Relaxed structures: K3NbSeTe3

One point defect at a time was put into K3NbSeTe3: K vacancy; Te vacancy. The perfect cell has 32 atoms. Its lattice was held, and the atoms relaxed.

K3NbSeTe3 (R3m), relaxed in r2SCAN (VASP):
{"group": "R3m", "cell": {"a": 12.201, "c": 7.076}, "sites": [["K", "9b", 0.0258, 0.5129, 0.6682], ["Nb", "3a", 0, 0, 0.6279], ["Se", "3a", 0, 0, 0.9631], ["Te", "9b", 0.0957, 0.5479, 0.1772]]}

K3NbSeTe3 (R3m), relaxed in PBEsol (VASP):
{"group": "R3m", "cell": {"a": 11.979, "c": 6.985}, "sites": [["K", "9b", 0.0241, 0.512, 0.6662], ["Nb", "3a", 0, 0, 0.6288], ["Se", "3a", 0, 0, 0.9677], ["Te", "9b", 0.0923, 0.5461, 0.1773]]}

A neutral K vacancy in K3NbSeTe3 (R3m), 32-atom cell, relaxed in r2SCAN (VASP):
31
Lattice="0 7.0445 -9.4351 6.1007 -3.5223 -9.4351 -6.1007 -3.5223 -9.4351" pbc="T T T"
Se -0.038 0.022 -28.055
Nb 0.012 -0.007 -25.686
Te 0.009 -2.522 -24.884
Te 2.189 1.253 -24.884
Te -2.147 1.24 -24.816
K 0.301 -3.168 -21.36
K 2.894 1.323 -21.36
K -2.765 1.596 -21.29
Se -0.013 0.008 -21.014
Nb -0.039 0.022 -18.646
Te -2.224 1.284 -17.894
Te -0.058 -2.485 -17.793
Te 2.123 1.293 -17.793
K 3.338 -1.927 -16.524
K -3.313 -1.614 -16.337
K -0.259 3.677 -16.337
K 0.032 -3.207 -14.161
K 2.793 1.575 -14.161
Se -0.115 0.066 -13.893
Te -3.863 -2.344 -12.989
Te 3.981 -2.298 -13.014
Te 0.099 4.517 -12.989
Nb -0.057 0.033 -11.536
Te -0.037 -2.481 -10.693
Te -2.218 1.28 -10.665
Te 2.13 1.273 -10.693
K -3.312 -1.918 -9.452
K 0.005 3.827 -9.452
K 3.231 -1.865 -9.393
Se 0.095 -0.055 -6.78
Nb 0.057 -0.033 -4.408

A neutral K vacancy in K3NbSeTe3 (R3m), 32-atom cell, relaxed in PBEsol (VASP):
31
Lattice="0 6.9159 -9.3136 5.9893 -3.4579 -9.3136 -5.9893 -3.4579 -9.3136" pbc="T T T"
Se -0.043 0.025 -27.725
Nb 0.007 -0.004 -25.36
Te -2.145 1.238 -24.493
K 0.254 -3.134 -21.067
K 2.841 1.347 -21.067
K -2.73 1.576 -20.992
Se -0.013 0.008 -20.765
Nb -0.032 0.019 -18.404
Te -0.051 -2.481 -17.565
Te -2.207 1.274 -17.649
Te 2.124 1.285 -17.565
K 3.272 -1.889 -16.307
K -3.225 -1.6 -16.117
K -0.227 3.593 -16.117
Te -5.969 0.953 -15.244
Te -3.81 4.693 -15.244
K 0.04 -3.157 -13.974
K 2.754 1.544 -13.974
Se -0.135 0.078 -13.746
Te 3.877 -2.238 -12.853
Te -3.761 -2.282 -12.819
Te 0.096 4.398 -12.819
Nb -0.059 0.034 -11.395
Te -0.039 -2.474 -10.564
Te 2.123 1.271 -10.564
Te -2.211 1.277 -10.54
K -3.241 -1.867 -9.315
K 3.152 -1.82 -9.258
K -0.004 3.74 -9.315
Se 0.105 -0.061 -6.724
Nb 0.058 -0.034 -4.356

A neutral Te vacancy in K3NbSeTe3 (R3m), 32-atom cell, spin-polarized, relaxed in r2SCAN (VASP):
31
Lattice="0 7.0445 -9.4351 6.1007 -3.5223 -9.4351 -6.1007 -3.5223 -9.4351" pbc="T T T"
Nb 0.32 -0.185 -25.866
K 0.092 -3.283 -21.235
K 2.889 1.562 -21.235
K -2.867 1.655 -21.06
Se -0.042 0.024 -20.942
Nb -0.047 0.027 -18.563
Te -0.089 -2.482 -17.712
Te -2.224 1.284 -17.747
Te 2.105 1.319 -17.712
K 3.33 -1.922 -16.482
K -3.452 -1.648 -16.534
K -0.299 3.814 -16.534
Te 2.271 -5.709 -15.36
Te 6.08 0.887 -15.36
K 0.018 -3.258 -14.157
K -2.828 1.633 -14.153
K 2.831 1.614 -14.157
Se 0 0 -13.885
Te -3.767 -2.365 -13.115
Te 0.165 4.445 -13.115
Te 4.069 -2.349 -13.027
Nb -0.029 0.017 -11.515
Te -0.033 -2.491 -10.683
Te -2.215 1.279 -10.695
Te 2.141 1.274 -10.683
K -3.351 -1.841 -9.456
K -0.081 3.822 -9.456
K 3.211 -1.854 -9.418
Se 5.992 -3.459 -9.336
Se 0.1 -0.058 -6.849
Nb 0.122 -0.07 -4.473

A neutral Te vacancy in K3NbSeTe3 (R3m), 32-atom cell, spin-polarized, relaxed in PBEsol (VASP):
31
Lattice="0 6.9159 -9.3136 5.9893 -3.4579 -9.3136 -5.9893 -3.4579 -9.3136" pbc="T T T"
Nb 0.293 -0.169 -25.511
K 0.072 -3.228 -20.937
K 2.832 1.552 -20.937
K -2.84 1.64 -20.781
Se -0.053 0.031 -20.709
Nb -0.051 0.029 -18.332
Te -0.083 -2.475 -17.487
Te -2.22 1.282 -17.506
Te 2.102 1.31 -17.487
K 3.226 -1.863 -16.261
K -3.344 -1.655 -16.319
K -0.239 3.724 -16.319
Te 2.237 -5.603 -15.175
Te 5.97 0.864 -15.175
K -0.035 -3.223 -13.964
K -2.771 1.6 -13.952
K 2.774 1.642 -13.964
Se 0.017 -0.01 -13.75
Te -3.694 -2.28 -12.94
Te 3.942 -2.276 -12.857
Te 0.128 4.339 -12.94
Nb -0.013 0.007 -11.382
Te -0.013 -2.493 -10.555
Te -2.189 1.264 -10.561
Te 2.153 1.258 -10.555
K -3.239 -1.8 -9.33
K 3.151 -1.819 -9.262
K -0.061 3.705 -9.33
Se 5.923 -3.42 -9.22
Se 0.069 -0.04 -6.796
Nb 0.099 -0.057 -4.422
